Relaxed point defects in W3S5Se (Cc)

Each is one defect in a periodic cell, named by the atoms that it adds and removes. Nearby atoms may have rearranged, and its site needn't be the most stable one. Unless it was free, the lattice is the bulk crystal's, which may come from another functional.

One interstitial H atom (HS30Se6W18, atomic moments summing to 0.9 μB), loosely relaxed in HSE06:
55
Lattice="4.7849 -8.2873 0.003 4.7849 8.2873 0.003 -3.181 0 12.6404" pbc="T T T"
S 3.23 -3.225 1.594
S 6.406 -3.215 1.611
S 1.697 -0.495 1.554
S 4.811 -0.461 1.636
S 8.011 -0.442 1.617
S 3.195 2.306 1.608
S 6.33 2.345 1.587
S 4.805 5.091 1.648
S 4.804 -5.992 1.652
W 0.188 0.366 3.145
H 3.188 -6.846 3.163
W 3.14 -5.016 3.151
W 1.672 -2.283 3.151
W 4.812 -2.314 3.153
W 3.209 0.468 3.156
W 6.381 0.516 3.154
W 1.635 3.244 3.15
W 4.771 3.239 3.153
W 3.198 6.014 3.152
S 3.227 -3.227 4.702
S 6.403 -3.218 4.69
S 1.687 -0.495 4.741
S 8.009 -0.441 4.683
S 3.193 2.309 4.691
S 6.327 2.344 4.712
Se 4.799 -5.994 4.832
Se 4.803 5.092 4.842
Se 4.815 -0.459 4.854
S 1.625 -2.3 7.928
S 4.812 -2.302 7.93
S 0.027 0.46 7.926
S 6.411 0.463 7.931
S 1.624 3.225 7.926
S 4.811 3.223 7.93
S 3.214 -5.064 7.963
S 3.216 0.461 7.963
S 3.215 5.986 7.961
W 1.6 -6 9.472
W 0.041 -3.237 9.467
W 3.214 -3.211 9.47
W 1.6 -0.475 9.471
W 4.827 -0.474 9.471
W -1.571 -0.448 9.467
W 0.041 2.288 9.467
W 3.213 2.315 9.47
W 1.6 5.049 9.47
S 1.623 -2.302 11.004
S 4.808 -2.299 11.007
S 0.024 0.464 11.003
S 6.408 0.461 11.008
S 1.621 3.224 11.004
S 4.807 3.226 11.007
Se 3.215 -5.065 11.162
Se 3.216 0.46 11.161
Se 3.215 5.984 11.16

One interstitial H atom (HS30Se6W18, charge -1), loosely relaxed in HSE06:
55
Lattice="4.7849 -8.2873 0.003 4.7849 8.2873 0.003 -3.181 0 12.6404" pbc="T T T"
S 3.211 -3.238 1.588
S 6.39 -3.228 1.625
S 4.788 -0.464 1.649
S 7.968 -0.469 1.636
S 1.581 -0.439 1.582
S 3.191 2.304 1.621
S 6.364 2.308 1.636
S 4.775 -5.987 1.651
S 4.757 5.047 1.656
W 1.62 -2.29 3.064
W 4.781 -2.328 3.143
W 3.161 0.463 3.143
W 3.171 -5.045 3.159
W 0.003 0.449 3.154
W 6.39 0.476 3.168
W 1.607 3.23 3.164
W 4.756 3.221 3.199
W 3.171 5.975 3.198
S 3.142 -3.209 4.668
S 6.356 -3.24 4.712
S 1.574 -0.512 4.667
S 7.97 -0.456 4.703
S 3.162 2.273 4.702
S 6.373 2.299 4.704
Se 4.771 -5.991 4.849
Se 4.766 -0.475 4.838
Se 4.648 4.996 5
H 3.469 4.334 5.949
S 1.619 3.228 7.945
S 3.199 -5.069 7.988
S 1.61 -2.301 7.953
S 4.795 -2.305 7.953
S 0.009 0.459 7.953
S 3.199 0.458 7.988
S 6.395 0.463 7.958
S 4.796 3.22 7.956
S 3.198 5.991 7.99
W 1.584 -6.002 9.504
W 0.024 -3.237 9.492
W 3.198 -3.214 9.495
W 1.582 -0.477 9.497
W 4.812 -0.477 9.497
W -1.587 -0.448 9.502
W 0.031 2.29 9.494
W 3.199 2.314 9.495
W 1.585 5.049 9.494
S 1.608 -2.303 11.03
S 4.792 -2.302 11.031
S 0.01 0.467 11.032
S 6.388 0.46 11.039
S 1.611 3.226 11.031
S 4.79 3.226 11.035
Se 3.203 -5.066 11.188
Se 3.2 0.458 11.188
Se 3.198 5.983 11.192
